Relaxed structures: P63mc PbI2(0001) [4H polytype] on R-3m RbPrSe2(0001)

2 cells of PbI2(0001) on 2 of RbPrSe2(0001), with [11-20] along [11-20]; the film is strained by −4.2% and −4.2% in the plane and +4.1% along its normal. The learned potential PET-MAD placed the film on the substrate, for up to three pairs of terminations. DFT then relaxed up to 6 Å on each side of the interface, with the rest of the substrate held and the rest of the film rigid, and the same atoms of each slab alone.

The interface (16 I, 8 Pb, 6 Pr, 6 Rb and 12 Se atoms), relaxed in r2SCAN+rVV10:
48
Lattice="-2.1889 3.7913 0 -6.5667 -3.7913 0 0 0 67.2" pbc="T T F"
Rb -4.407 -0.019 7.571
Se -6.57 -1.265 9.63
Se -2.195 -1.266 9.595
Pr -2.173 1.273 11.229
Pr -4.399 -2.538 11.26
Se -4.378 0 12.887
Se 0 0 12.887
Rb -6.567 -1.264 15.225
Rb -2.189 -1.264 15.225
Se -4.378 -2.527 17.564
Se -2.189 1.264 17.564
Pr -4.378 0 19.187
Pr 0 0 19.187
Se -6.567 -1.264 20.809
Se -2.189 -1.264 20.809
Rb -4.378 -2.527 23.148
Rb -2.189 1.264 23.148
Se -8.733 0.008 25.48
Se -4.386 -0.009 25.479
Pr -6.579 -1.276 27.13
Pr -4.352 2.538 27.087
Se -6.553 1.265 28.732
Se -2.184 1.262 28.707
Rb -4.344 0.008 30.75
I -2.02 1.315 33.594
I -6.458 1.285 33.657
Pb -4.22 2.572 35.578
Pb -6.443 -1.236 35.69
I -8.633 0.027 37.639
I -4.221 0.044 37.587
I -6.411 1.293 40.98
I -2.034 1.293 40.98
Pb -8.602 0.03 42.966
Pb -4.224 0.03 42.966
I -6.412 -1.235 44.949
I -4.223 2.556 44.949
I -6.418 1.295 48.329
I -2.04 1.295 48.329
Pb -6.416 -1.234 50.318
Pb -4.227 2.558 50.318
I -8.606 0.031 52.305
I -4.229 0.031 52.305
I -6.419 1.29 55.666
I -2.041 1.29 55.666
Pb -8.602 0.032 57.645
Pb -4.224 0.032 57.645
I -6.411 -1.233 59.631
I -4.222 2.559 59.631

The strained slab of P63mc PbI2(0001) [4H polytype] alone (16 I and 8 Pb atoms), relaxed in r2SCAN+rVV10:
24
Lattice="-2.1889 3.7913 0 -6.5667 -3.7913 0 0 0 40.32" pbc="T T F"
I -6.377 1.289 7.171
I -1.998 1.288 7.171
Pb -6.376 -1.236 9.16
Pb -4.187 2.553 9.159
I -8.566 0.024 11.14
I -4.188 0.025 11.141
I -6.375 1.296 14.498
I -1.997 1.296 14.498
Pb -8.566 0.033 16.483
Pb -4.188 0.033 16.483
I -6.376 -1.232 18.467
I -4.187 2.559 18.467
I -6.381 1.298 21.846
I -2.003 1.298 21.846
Pb -6.38 -1.231 23.836
Pb -4.191 2.56 23.836
I -8.57 0.033 25.823
I -4.192 0.033 25.823
I -6.383 1.292 29.184
I -2.005 1.292 29.184
Pb -8.566 0.035 31.162
Pb -4.188 0.035 31.162
I -6.375 -1.23 33.149
I -4.186 2.561 33.149
